Relaxed structures: bilayer YCBr

The layers stand free in vacuum.

One layer alone (2 Br, 2 C and 2 Y atoms), relaxed in r2SCAN+rVV10:
6
Lattice="3.7699 0.0008 0 -1.8842 3.4829 0 0 0 32.4" pbc="T T F"
Br 0 1.331 17.775
Y 1.885 2.429 19.649
C 1.885 0.372 20.728
C 0 2.762 21.484
Y -0.001 0.705 22.562
Br 1.884 1.802 24.436
